Relaxed structures: Pnma SrGd2O4(001) on Fd-3m C(110)

1 cell of SrGd2O4(001) on 4 of C(110), with [010] along [001]; the film is strained by +3.1% and +0.1% in the plane and −0.9% along its normal. The learned potential PET-MAD placed the film on the substrate, for up to three pairs of terminations. DFT then relaxed up to 6 Å on each side of the interface, with the rest of the substrate held and the rest of the film rigid, and the same atoms of each slab alone.

The strained slab of Pnma SrGd2O4(001) alone (16 Gd, 32 O and 8 Sr atoms), relaxed in r2SCAN+rVV10:
56
Lattice="0 3.5588 0 -10.0658 0 0 0 0 35.84" pbc="T T F"
O -9.902 1.283 6.714
O -2.969 3.063 7.308
Sr -7.712 1.282 7.482
Gd -0.758 3.062 7.627
Gd -4.15 1.284 7.795
O -5.859 3.062 7.89
O -8.73 3.062 8.945
O -1.381 1.285 9.31
O -4.458 1.282 9.936
Gd -6.036 3.06 10.299
Gd -9.467 1.284 10.415
Sr -2.623 3.069 10.728
O -7.266 1.282 11.13
O -10.019 3.064 11.626
O -5.064 3.059 12.351
O -2.309 1.269 12.793
Sr -7.709 3.079 13.154
Gd -4.457 1.271 13.573
Gd -0.979 3 13.607
O -9.524 1.304 13.977
O -6.474 1.229 14.698
O -3.92 3.104 15.153
O -0.871 3.025 15.873
Gd -9.414 1.325 16.243
Gd -5.935 3.058 16.276
Sr -2.684 1.257 16.696
O -8.085 3.06 17.055
O -5.33 1.271 17.5
O -0.299 1.272 18.288
O -3.053 3.061 18.735
Sr -7.716 1.256 19.092
Gd -4.38 1.327 19.546
Gd -0.902 3.058 19.512
O -5.903 3.026 19.916
O -8.953 3.103 20.636
O -1.439 1.226 21.09
O -4.49 1.305 21.812
Gd -9.489 1.271 22.214
Gd -6.01 3.005 22.182
Sr -2.674 3.074 22.636
O -7.341 1.269 22.996
O -0.034 3.059 23.436
O -5.064 3.059 24.228
O -2.252 1.278 24.666
Sr -7.633 3.069 25.096
Gd -4.448 1.28 25.382
Gd -0.995 3.052 25.466
O -9.531 1.28 25.831
O -6.397 1.282 26.459
O -3.745 3.059 26.84
O -0.84 3.051 27.85
Gd -9.206 1.287 27.937
Gd -5.802 3.061 28.135
Sr -2.706 1.276 28.284
O -8.028 3.064 28.35
O -4.919 1.281 29.043
